Relaxed surfaces of Ga2Ge2O7 (P21/c)

Miller indices refer to the conventional cell with roughly a = 5.0 Å, b = 9.8 Å, c = 5.7 Å, beta = 103.1°. A slab's termination, or an adsorbate's site, needn't be the most stable one. Unless it was free, the lattice is the bulk crystal's, which may come from another functional.

A (100) slab (8 Ga, 8 Ge and 28 O atoms), relaxed in r2SCAN with the first 20 atoms held:
44
Lattice="5.583 0 0 0 9.6891 0 0 0 22.8736" pbc="T T F"
O 1.703 2.118 9.498
O 4.494 2.726 9.498
Ge 1.625 5.845 9.775
Ge 4.417 8.688 9.775
O 0.426 4.856 10.501
O 3.217 9.677 10.501
Ga 3.28 1.801 10.664
Ga 0.489 3.044 10.664
O 2.32 6.875 11.049
O 5.112 7.659 11.049
O 4.925 2.03 11.825
O 2.134 2.814 11.825
Ga 3.965 6.645 12.21
Ga 1.174 7.888 12.21
O 1.237 0.012 12.373
O 4.028 4.833 12.373
Ge 0.037 1.001 13.099
Ge 2.829 3.844 13.099
O 5.543 6.963 13.376
O 2.751 7.571 13.376
O 0.15 2.07 7.035
O 2.942 2.775 7.035
O 2.284 0.137 7.394
O 5.075 4.707 7.394
Ge 1.704 1.748 7.745
Ge 4.495 3.097 7.745
Ga 4.418 6.002 8.428
Ga 1.627 8.532 8.428
O 0.74 6.85 8.587
O 3.531 7.684 8.587
O 3.007 5.06 9.123
O 0.215 9.473 9.123
O 4.239 0.216 13.75
O 1.447 4.629 13.75
O 0.923 2.006 14.286
O 3.715 2.839 14.286
Ga 2.828 1.157 14.445
Ga 0.036 3.687 14.445
Ge 5.542 6.592 15.129
Ge 2.75 7.941 15.129
O 4.962 4.982 15.48
O 2.17 9.552 15.48
O 1.512 6.915 15.838
O 4.304 7.619 15.838

A (100) slab with F added as an adsorbate (1 F, 8 Ga, 8 Ge and 28 O atoms, net moment 1 μB), relaxed in r2SCAN with the first 28 atoms held:
45
Lattice="5.583 0 0 0 9.6891 0 0 0 22.8736" pbc="T T F"
O 0.15 2.07 5.785
O 2.942 2.775 5.785
O 2.284 0.137 6.144
O 5.075 4.707 6.144
Ge 1.704 1.748 6.495
Ge 4.495 3.097 6.495
Ga 4.418 6.002 7.178
Ga 1.627 8.532 7.178
O 0.74 6.85 7.337
O 3.531 7.684 7.337
O 3.007 5.06 7.873
O 0.215 9.473 7.873
O 1.703 2.118 8.248
O 4.494 2.726 8.248
Ge 1.625 5.845 8.525
Ge 4.417 8.688 8.525
O 0.426 4.856 9.251
O 3.217 9.677 9.251
Ga 3.28 1.801 9.414
Ga 0.489 3.044 9.414
O 2.32 6.875 9.799
O 5.112 7.659 9.799
O 4.925 2.03 10.575
O 2.134 2.814 10.575
Ga 3.965 6.645 10.96
Ga 1.174 7.888 10.96
O 1.237 0.012 11.123
O 4.028 4.833 11.123
Ge 5.474 0.93 11.819
Ge 2.982 3.721 11.869
O 5.517 6.962 12.128
O 2.666 7.385 12.161
O 4.086 0.03 12.281
Ga 2.55 0.823 13.021
O 0.84 1.785 13.031
O 3.56 2.423 12.963
O 1.949 4.377 13.097
Ge 5.446 6.344 13.812
O 4.99 4.666 13.882
Ge 2.627 7.652 13.94
Ga 0.679 3.393 14.055
O 2.108 9.274 14.223
O 1.367 6.651 14.627
O 4.173 7.243 14.605
F 1.176 2.811 15.607

A (100) slab (8 Ga, 8 Ge and 28 O atoms), relaxed in r2SCAN with the first 28 atoms held:
44
Lattice="5.583 0 0 0 9.6891 0 0 0 22.8736" pbc="T T F"
O 0.15 2.07 5.785
O 2.942 2.775 5.785
O 2.284 0.137 6.144
O 5.075 4.707 6.144
Ge 1.704 1.748 6.495
Ge 4.495 3.097 6.495
Ga 4.418 6.002 7.178
Ga 1.627 8.532 7.178
O 0.74 6.85 7.337
O 3.531 7.684 7.337
O 3.007 5.06 7.873
O 0.215 9.473 7.873
O 1.703 2.118 8.248
O 4.494 2.726 8.248
Ge 1.625 5.845 8.525
Ge 4.417 8.688 8.525
O 0.426 4.856 9.251
O 3.217 9.677 9.251
Ga 3.28 1.801 9.414
Ga 0.489 3.044 9.414
O 2.32 6.875 9.799
O 5.112 7.659 9.799
O 4.925 2.03 10.575
O 2.134 2.814 10.575
Ga 3.965 6.645 10.96
Ga 1.174 7.888 10.96
O 1.237 0.012 11.123
O 4.028 4.833 11.123
Ge 5.506 0.915 11.812
Ge 2.714 3.93 11.812
O 5.475 7.079 12.151
O 2.683 7.456 12.152
O 4.079 0.187 12.4
O 1.286 4.657 12.399
O 0.78 1.983 12.986
O 3.572 2.86 12.985
Ga 2.668 1.167 13.092
Ga 5.458 3.676 13.09
Ge 5.47 6.602 13.884
Ge 2.679 7.932 13.884
O 4.868 4.987 14.161
O 2.08 9.547 14.166
O 1.439 6.908 14.606
O 4.231 7.627 14.605

A (100) slab (8 Ga, 8 Ge and 28 O atoms), relaxed in HSE06+D4 with the first 28 atoms held:
44
Lattice="5.583 0 0 0 9.6891 0 0 0 22.8736" pbc="T T F"
O 0.15 2.07 5.785
O 2.942 2.775 5.785
O 2.284 0.137 6.144
O 5.075 4.707 6.144
Ge 1.704 1.748 6.495
Ge 4.495 3.097 6.495
Ga 4.418 6.002 7.178
Ga 1.627 8.532 7.178
O 0.74 6.85 7.337
O 3.531 7.684 7.337
O 3.007 5.06 7.873
O 0.215 9.473 7.873
O 1.703 2.118 8.248
O 4.494 2.726 8.248
Ge 1.625 5.845 8.525
Ge 4.417 8.688 8.525
O 0.426 4.856 9.251
O 3.217 9.677 9.251
Ga 3.28 1.801 9.414
Ga 0.489 3.044 9.414
O 2.32 6.875 9.799
O 5.112 7.659 9.799
O 4.925 2.03 10.575
O 2.134 2.814 10.575
Ga 3.965 6.645 10.96
Ga 1.174 7.888 10.96
O 1.237 0.012 11.123
O 4.028 4.833 11.123
Ge 5.511 0.916 11.801
Ge 2.719 3.929 11.801
O 5.479 7.072 12.14
O 2.687 7.461 12.14
O 4.084 0.194 12.381
O 1.293 4.65 12.381
O 0.781 1.986 12.965
O 3.573 2.859 12.965
Ga 2.675 1.169 13.068
Ga 5.467 3.676 13.068
Ge 5.471 6.598 13.866
Ge 2.679 7.936 13.866
O 4.879 4.984 14.136
O 2.087 9.549 14.136
O 1.438 6.912 14.575
O 4.23 7.621 14.575

A (100) slab with F added as an adsorbate (1 F, 8 Ga, 8 Ge and 28 O atoms, net moment 1 μB), relaxed in HSE06+D4 with the first 28 atoms held:
45
Lattice="5.583 0 0 0 9.6891 0 0 0 22.8736" pbc="T T F"
O 0.15 2.07 5.785
O 2.942 2.775 5.785
O 2.284 0.137 6.144
O 5.075 4.707 6.144
Ge 1.704 1.748 6.495
Ge 4.495 3.097 6.495
Ga 4.418 6.002 7.178
Ga 1.627 8.532 7.178
O 0.74 6.85 7.337
O 3.531 7.684 7.337
O 3.007 5.06 7.873
O 0.215 9.473 7.873
O 1.703 2.118 8.248
O 4.494 2.726 8.248
Ge 1.625 5.845 8.525
Ge 4.417 8.688 8.525
O 0.426 4.856 9.251
O 3.217 9.677 9.251
Ga 3.28 1.801 9.414
Ga 0.489 3.044 9.414
O 2.32 6.875 9.799
O 5.112 7.659 9.799
O 4.925 2.03 10.575
O 2.134 2.814 10.575
Ga 3.965 6.645 10.96
Ga 1.174 7.888 10.96
O 1.237 0.012 11.123
O 4.028 4.833 11.123
Ge 5.452 0.905 11.807
Ge 3.02 3.694 11.85
O 5.522 6.947 12.107
O 2.653 7.345 12.149
O 4.079 9.682 12.219
Ga 2.548 0.782 12.934
O 0.825 1.76 13.007
O 3.519 2.421 12.975
O 2.06 4.253 13.201
O 5.031 4.644 13.801
Ge 5.45 6.322 13.782
Ge 2.632 7.637 13.915
Ga 0.64 3.328 14.063
O 2.111 9.256 14.164
O 1.382 6.609 14.573
O 4.176 7.214 14.567
F 1.018 2.76 15.649

A (100) slab (12 Ga, 12 Ge and 42 O atoms), relaxed in r2SCAN+rVV10:
66
Lattice="5.5563 0 0 0 9.669 0 0 0 27.733" pbc="T T F"
O 0.292 2.08 6.77
O 3.07 2.755 6.77
O 2.338 0.081 7.349
O 5.116 4.754 7.349
Ge 1.837 1.73 7.484
Ge 4.615 3.105 7.484
Ga 4.748 5.822 8.756
O 1.077 6.971 8.772
O 3.856 7.533 8.772
Ga 1.97 8.681 8.756
O 1.811 2.253 9.218
O 4.589 2.582 9.218
O 3.254 4.955 9.458
O 0.476 9.549 9.458
Ge 1.874 5.848 9.878
Ge 4.653 8.656 9.878
O 0.434 4.85 10.135
O 3.212 9.653 10.135
Ga 3.278 1.868 10.384
Ga 0.5 2.967 10.384
O 2.246 6.835 11.313
O 5.024 7.669 11.313
O 4.883 1.95 11.605
O 2.105 2.885 11.605
O 1.284 -0.001 12.384
O 4.062 4.835 12.384
Ga 3.904 6.641 12.43
Ga 1.126 7.862 12.43
Ge 5.555 0.989 12.957
Ge 2.777 3.845 12.957
O 5.497 6.988 13.618
O 2.719 7.515 13.618
O 4.448 0 13.866
O 1.67 4.835 13.866
O 0.621 2.154 14.115
O 3.399 2.681 14.115
Ge 0.564 5.824 14.776
Ge 3.342 8.68 14.776
O 2.057 0.001 15.349
Ga 2.215 1.807 15.303
Ga 4.993 3.028 15.303
O 4.835 4.834 15.349
O 1.236 6.784 16.128
O 4.014 7.72 16.128
O 3.873 2 16.42
O 1.095 2.834 16.42
Ga 2.841 6.702 17.349
Ga 0.063 7.801 17.349
O 0.129 0.016 17.598
O 2.907 4.819 17.598
Ge 4.244 1.013 17.855
Ge 1.466 3.821 17.855
O 2.865 0.12 18.275
O 0.087 4.714 18.275
O 4.308 7.087 18.515
O 1.53 7.416 18.515
Ga 1.371 0.988 18.976
O 5.041 2.136 18.961
O 2.263 2.698 18.961
Ga 4.149 3.847 18.976
Ge 4.282 6.564 20.249
Ge 1.503 7.939 20.249
O 3.781 4.915 20.384
O 1.002 9.588 20.384
O 0.271 6.914 20.963
O 3.049 7.589 20.963

A (100) slab (20 Ga, 20 Ge and 70 O atoms), relaxed in r2SCAN+rVV10 with the first 42 atoms held:
110
Lattice="5.5563 0 0 0 9.669 0 0 0 37.4471" pbc="T T F"
O 0.589 2.133 14.351
O 3.368 2.701 14.351
Ge 0.51 5.846 14.634
Ge 3.288 8.658 14.634
O 4.851 4.868 15.362
O 2.073 9.636 15.362
Ga 2.149 1.781 15.524
Ga 4.927 3.053 15.524
O 1.228 6.864 15.906
O 4.006 7.64 15.906
O 3.784 2.029 16.684
O 1.005 2.805 16.684
Ga 2.862 6.616 17.067
Ga 0.084 7.888 17.067
O 0.16 0.033 17.228
O 2.938 4.801 17.228
Ge 4.501 1.011 17.956
Ge 1.723 3.823 17.956
O 4.422 6.968 18.239
O 1.644 7.536 18.239
O 3.341 0 18.724
O 0.563 4.835 18.724
O 5.038 2.133 19.208
O 2.26 2.701 19.208
Ge 4.958 5.846 19.491
Ge 2.18 8.658 19.491
O 3.743 4.868 20.219
O 0.965 9.636 20.219
Ga 1.041 1.781 20.381
Ga 3.819 3.053 20.381
O 0.12 6.864 20.763
O 2.898 7.64 20.763
O 2.676 2.029 21.541
O 5.454 2.805 21.541
Ga 1.754 6.616 21.924
Ga 4.532 7.888 21.924
O 4.609 0.033 22.086
O 1.831 4.801 22.086
Ge 3.393 1.011 22.813
Ge 0.615 3.823 22.813
O 3.314 6.968 23.096
O 0.536 7.536 23.096
O 0.299 2.056 6.863
O 3.077 2.779 6.863
O 2.38 0.1 7.367
O 5.158 4.735 7.367
Ge 1.854 1.735 7.568
Ge 4.632 3.099 7.568
Ga 4.783 5.881 8.705
O 1.062 6.908 8.694
O 3.84 7.595 8.694
Ga 2.004 8.623 8.705
O 1.84 2.258 9.303
O 4.618 2.577 9.303
O 3.319 4.997 9.446
O 0.541 9.507 9.446
Ge 1.884 5.817 9.832
Ge 4.663 8.687 9.832
O 3.255 0.006 10.174
O 0.477 4.829 10.174
Ga 3.312 1.867 10.473
Ga 0.534 2.968 10.473
O 2.261 6.896 11.191
O 5.039 7.607 11.191
O 4.929 2.019 11.721
O 2.151 2.816 11.721
Ga 3.876 6.616 12.319
Ga 1.098 7.887 12.319
O 1.277 0.025 12.436
O 4.055 4.809 12.436
Ge 0.034 1.038 13.067
Ge 2.812 3.796 13.067
O 5.444 7.007 13.491
O 2.666 7.497 13.491
O 4.36 0.006 13.723
O 1.582 4.828 13.723
O 5.099 4.841 23.724
O 2.321 9.663 23.724
O 4.016 2.172 23.956
O 1.238 2.662 23.956
Ge 3.87 5.873 24.38
Ge 1.092 8.631 24.38
O 2.626 4.86 25.011
O 5.404 9.644 25.011
Ga 0.028 1.782 25.129
Ga 2.806 3.053 25.129
O 4.531 6.853 25.726
O 1.752 7.65 25.726
O 1.642 2.062 26.256
O 4.42 2.773 26.256
Ga 0.592 6.701 26.974
Ga 3.37 7.802 26.974
O 0.648 4.84 27.273
O 3.426 9.663 27.273
Ge 2.019 0.982 27.616
Ge 4.797 3.852 27.616
O 0.584 0.162 28.001
O 3.362 4.672 28.001
O 2.063 7.092 28.144
O 4.841 7.412 28.144
Ga 4.677 1.046 28.742
Ga 1.899 3.789 28.742
O 2.841 2.074 28.753
O 0.063 2.761 28.753
Ge 2.049 6.57 29.879
Ge 4.828 7.934 29.879
O 1.523 4.935 30.08
O 4.301 9.569 30.08
O 3.604 6.891 30.584
O 0.826 7.613 30.584
